Relaxed structures: P-3m1 Ni2In3(10-10) on C2/m Ta2Te3(20-1)

3 cells of Ni2In3(10-10) on 2 of Ta2Te3(20-1), with [1-21-3] along [010]; the film is strained by +3.2% and +1.3% in the plane and −1.5% along its normal. The learned potential PET-MAD placed the film on the substrate, for up to three pairs of terminations. DFT then relaxed up to 6 Å on each side of the interface, with the rest of the substrate held and the rest of the film rigid, and the same atoms of each slab alone.

The interface (36 In, 24 Ni, 16 Ta and 24 Te atoms), relaxed in r2SCAN+rVV10:
100
Lattice="-7.0381 0 0 -1.7595 -10.2702 0 0 0 40.96" pbc="T T F"
Te -5.278 -3.469 6.671
Te -1.759 -3.469 6.671
Te -7.042 -0.183 7.43
Te -3.523 -0.183 7.43
Te -7.038 -7.047 7.51
Te -3.519 -7.047 7.51
Ta -7.04 -4.421 8.618
Ta -3.521 -4.421 8.618
Ta -5.28 -1.868 8.967
Ta -1.762 -1.868 8.967
Ta -7.046 -9.2 9.338
Ta -3.527 -9.2 9.338
Ta -5.28 -6.638 9.651
Ta -1.762 -6.638 9.651
Te -5.277 -4.027 10.756
Te -1.758 -4.027 10.756
Te -7.043 -0.615 10.872
Te -3.524 -0.615 10.872
Te -7.038 -7.568 11.596
Te -3.519 -7.568 11.596
Te -7.038 -3.085 14.018
Te -3.519 -3.085 14.018
Te -3.489 -10.054 14.72
Te -7.003 -10.042 14.704
Te -5.251 -6.621 14.85
Te -1.758 -6.643 14.764
Ta -5.266 -4.002 15.978
Ta -1.774 -4.003 15.982
Ta -7.008 -1.453 16.258
Ta -3.472 -1.466 16.291
Ta -5.25 -8.785 16.595
Ta -1.728 -8.749 16.609
Ta -7.092 -6.186 16.895
Ta -3.424 -6.141 16.945
Te -7.036 -3.568 18.078
Te -5.231 -0.179 18.108
Te -3.545 -3.545 18.173
Te -1.676 -0.154 18.194
Te -5.281 -7.047 18.748
Te -1.781 -7.245 18.954
Ni -6.916 -6.81 20.678
Ni -3.809 -3.353 20.723
In -5.853 -1.722 20.725
Ni -1.011 -0.002 20.716
In -4.77 -8.671 21.049
In -1.789 -4.979 20.996
Ni -2.434 -7.535 21.742
In -7.515 -9.278 21.814
In -4.548 -5.719 21.765
In -1.569 -2.274 21.757
Ni -6.543 -4.108 21.96
Ni -3.62 -0.718 22.037
In -3.184 -9.797 23.202
In -7.324 -6.375 23.17
In -4.442 -2.926 23.166
In -3.258 -6.82 24.327
In -6.201 -10.233 24.41
Ni -8.263 -8.501 24.379
Ni -5.32 -5.098 24.388
In -7.382 -3.399 24.364
Ni -2.405 -1.675 24.371
Ni -3.843 -9.269 25.637
In -5.917 -7.533 25.592
Ni -7.949 -5.845 25.637
In -2.984 -4.11 25.592
Ni -5.016 -2.422 25.637
In -7.09 -0.687 25.592
In -1.793 -8.034 26.861
In -5.899 -4.611 26.861
In -2.966 -1.188 26.861
Ni -2.678 -10.227 28.085
In -4.714 -8.539 28.128
Ni -6.784 -6.803 28.085
In -1.781 -5.115 28.128
Ni -3.851 -3.38 28.085
In -5.887 -1.692 28.128
In -7.389 -9.235 29.292
In -4.457 -5.812 29.292
In -1.524 -2.389 29.292
Ni -2.388 -7.544 29.355
Ni -6.494 -4.12 29.355
Ni -3.561 -0.697 29.355
In -3.235 -9.768 30.586
In -7.341 -6.344 30.586
In -4.408 -2.921 30.586
In -6.217 -10.226 31.795
Ni -8.266 -8.509 31.779
In -3.285 -6.802 31.795
Ni -5.333 -5.086 31.779
In -7.39 -3.379 31.795
Ni -2.4 -1.663 31.779
Ni -3.835 -9.284 33.072
In -5.894 -7.551 33.148
Ni -7.94 -5.861 33.072
In -2.962 -4.128 33.148
Ni -5.008 -2.437 33.072
In -7.067 -0.705 33.148
In -1.977 -7.899 34.298
In -6.083 -4.476 34.298
In -3.15 -1.052 34.298

The strained slab of P-3m1 Ni2In3(10-10) alone (36 In and 24 Ni atoms), relaxed in r2SCAN+rVV10:
60
Lattice="-7.0381 0 0 -1.7595 -10.2702 0 0 0 26.88" pbc="T T F"
In -4.587 -8.61 6.703
In -1.654 -5.187 6.702
In -5.759 -1.763 6.703
Ni -2.549 -10.255 6.828
Ni -6.654 -6.832 6.828
Ni -3.722 -3.408 6.828
In -7.341 -9.213 7.62
In -4.408 -5.79 7.619
In -1.475 -2.366 7.62
Ni -2.32 -7.589 7.81
Ni -6.425 -4.166 7.81
Ni -3.492 -0.743 7.81
In -3.218 -9.758 9.154
In -7.323 -6.335 9.154
In -4.391 -2.912 9.154
In -6.163 -10.229 10.267
Ni -8.223 -8.515 10.313
In -3.231 -6.805 10.266
Ni -5.291 -5.091 10.313
In -7.336 -3.382 10.267
Ni -2.358 -1.668 10.313
In -5.888 -7.526 11.537
In -2.955 -4.102 11.537
In -7.061 -0.679 11.537
Ni -3.814 -9.261 11.581
Ni -7.92 -5.838 11.581
Ni -4.987 -2.414 11.581
In -1.764 -8.027 12.805
In -5.87 -4.604 12.805
In -2.937 -1.18 12.805
Ni -2.649 -10.219 14.029
Ni -6.755 -6.796 14.029
Ni -3.822 -3.372 14.029
In -4.685 -8.531 14.072
In -1.752 -5.108 14.072
In -5.858 -1.684 14.072
In -7.36 -9.228 15.236
In -4.428 -5.804 15.236
In -1.495 -2.381 15.236
Ni -2.359 -7.536 15.299
Ni -6.465 -4.113 15.299
Ni -3.532 -0.689 15.299
In -3.206 -9.76 16.531
In -7.312 -6.337 16.531
In -4.379 -2.913 16.531
In -6.188 -10.218 17.74
Ni -8.236 -8.502 17.723
In -3.256 -6.795 17.74
Ni -5.304 -5.078 17.723
In -7.361 -3.372 17.74
Ni -2.371 -1.655 17.723
Ni -3.806 -9.277 19.016
Ni -7.911 -5.853 19.016
Ni -4.979 -2.43 19.016
In -5.865 -7.544 19.093
In -2.933 -4.12 19.093
In -7.038 -0.697 19.093
In -1.948 -7.891 20.242
In -6.054 -4.468 20.242
In -3.121 -1.044 20.242

The interface (36 In, 24 Ni, 16 Ta and 24 Te atoms), relaxed in r2SCAN+rVV10:
100
Lattice="-7.0381 0 0 -1.7595 -10.2702 0 0 0 40.96" pbc="T T F"
Te -5.278 -3.469 6.672
Te -1.759 -3.469 6.672
Te -7.042 -0.183 7.43
Te -3.523 -0.183 7.43
Te -7.038 -7.047 7.51
Te -3.519 -7.047 7.51
Ta -7.04 -4.421 8.618
Ta -3.521 -4.421 8.618
Ta -5.28 -1.868 8.967
Ta -1.762 -1.868 8.967
Ta -7.046 -9.2 9.338
Ta -3.527 -9.2 9.338
Ta -5.28 -6.638 9.651
Ta -1.762 -6.638 9.651
Te -5.277 -4.027 10.756
Te -1.758 -4.027 10.756
Te -7.043 -0.615 10.873
Te -3.524 -0.615 10.873
Te -7.038 -7.568 11.597
Te -3.519 -7.568 11.597
Te -7.038 -3.085 14.018
Te -3.519 -3.085 14.018
Te -3.505 -10.051 14.7
Te -7.034 -10.035 14.697
Te -5.278 -6.627 14.804
Te -1.75 -6.623 14.83
Ta -5.279 -4.013 15.954
Ta -1.749 -4.032 15.982
Ta -3.526 -1.439 16.246
Ta -7.011 -1.467 16.267
Ta -5.249 -8.757 16.598
Ta -1.771 -8.761 16.6
Ta -3.529 -6.208 16.94
Ta -7.015 -6.189 16.959
Te -7.034 -3.577 18.124
Te -3.531 -3.554 18.068
Te -1.753 -0.204 18.143
Te -5.262 -0.128 18.112
Te -5.301 -7.185 18.915
Te -1.749 -7.154 18.891
In -1.127 -2.007 20.682
In -7.222 -8.992 20.819
In -3.916 -5.277 20.784
Ni -5.212 -7.483 21.757
In -3.144 -9.262 21.906
In -4.274 -2.34 21.906
In -7.228 -5.759 21.971
Ni -2.16 -3.968 22.036
Ni -6.391 -0.723 22.07
In -5.742 -9.978 23.219
Ni -7.757 -8.237 23.242
In -2.804 -6.571 23.221
Ni -4.855 -4.856 23.178
In -6.885 -3.104 23.238
Ni -1.914 -1.425 23.198
In -5.721 -7.03 24.39
In -2.843 -3.587 24.454
In -6.949 -0.143 24.471
Ni -6.6 -9.207 25.647
Ni -3.695 -5.819 25.642
In -1.588 -7.526 25.733
In -5.707 -4.124 25.72
Ni -0.752 -2.382 25.669
In -2.777 -0.688 25.721
Ni -2.202 -9.972 26.939
In -4.275 -8.237 26.895
Ni -6.307 -6.548 26.939
In -1.343 -4.813 26.895
Ni -3.375 -3.125 26.939
In -5.448 -1.39 26.895
In -7.19 -8.738 28.163
In -4.257 -5.314 28.163
In -1.325 -1.891 28.163
In -3.072 -9.242 29.43
Ni -5.142 -7.506 29.387
In -7.178 -5.819 29.43
Ni -2.209 -4.083 29.387
In -4.245 -2.395 29.43
Ni -6.315 -0.66 29.387
In -5.729 -9.957 30.702
Ni -7.788 -8.242 30.656
In -2.796 -6.533 30.702
Ni -4.855 -4.818 30.656
In -6.902 -3.11 30.702
Ni -1.923 -1.395 30.656
In -5.729 -7.021 31.825
In -2.796 -3.598 31.825
In -6.902 -0.174 31.825
Ni -6.628 -9.201 33.147
Ni -3.695 -5.777 33.147
Ni -0.763 -2.354 33.147
In -1.598 -7.549 33.362
In -5.704 -4.125 33.362
In -2.771 -0.702 33.362
Ni -2.298 -9.924 34.142
Ni -6.403 -6.5 34.142
Ni -3.471 -3.077 34.142
In -4.372 -8.149 34.326
In -1.44 -4.725 34.326
In -5.545 -1.302 34.326

The strained slab of P-3m1 Ni2In3(10-10) alone (36 In and 24 Ni atoms), relaxed in r2SCAN+rVV10:
60
Lattice="-7.0381 0 0 -1.7595 -10.2702 0 0 0 26.88" pbc="T T F"
In -6.977 -8.901 6.687
In -4.043 -5.478 6.688
In -1.113 -2.053 6.687
In -3.105 -9.22 7.803
In -7.212 -5.797 7.803
In -4.279 -2.373 7.804
Ni -5.16 -7.489 7.862
Ni -2.227 -4.065 7.862
Ni -6.333 -0.642 7.862
In -5.711 -9.983 9.165
Ni -7.766 -8.256 9.15
In -2.779 -6.56 9.166
Ni -4.833 -4.833 9.15
In -6.885 -3.137 9.164
Ni -1.901 -1.41 9.151
In -5.757 -7.003 10.344
In -2.824 -3.58 10.344
In -6.93 -0.156 10.344
Ni -6.611 -9.224 11.587
Ni -3.679 -5.8 11.587
Ni -0.746 -2.377 11.587
In -1.6 -7.535 11.657
In -5.705 -4.111 11.656
In -2.773 -0.688 11.656
In -4.278 -8.236 12.809
In -1.345 -4.812 12.809
In -5.451 -1.389 12.809
Ni -2.204 -9.971 12.854
Ni -6.31 -6.548 12.854
Ni -3.377 -3.124 12.854
In -7.192 -8.737 14.078
In -4.26 -5.314 14.078
In -1.327 -1.89 14.078
In -3.075 -9.241 15.345
Ni -5.144 -7.506 15.302
In -7.18 -5.818 15.345
Ni -2.212 -4.082 15.302
In -4.247 -2.394 15.345
Ni -6.317 -0.659 15.302
In -5.731 -9.956 16.617
Ni -7.79 -8.241 16.571
In -2.799 -6.533 16.617
Ni -4.858 -4.817 16.571
In -6.904 -3.109 16.617
Ni -1.925 -1.394 16.571
In -5.731 -7.02 17.74
In -2.798 -3.597 17.74
In -6.904 -0.173 17.74
Ni -6.63 -9.2 19.062
Ni -3.698 -5.777 19.062
Ni -0.765 -2.353 19.062
In -1.601 -7.548 19.277
In -5.706 -4.125 19.277
In -2.774 -0.701 19.277
Ni -2.3 -9.923 20.056
Ni -6.406 -6.499 20.056
Ni -3.473 -3.076 20.056
In -4.375 -8.148 20.241
In -1.442 -4.724 20.241
In -5.548 -1.301 20.241
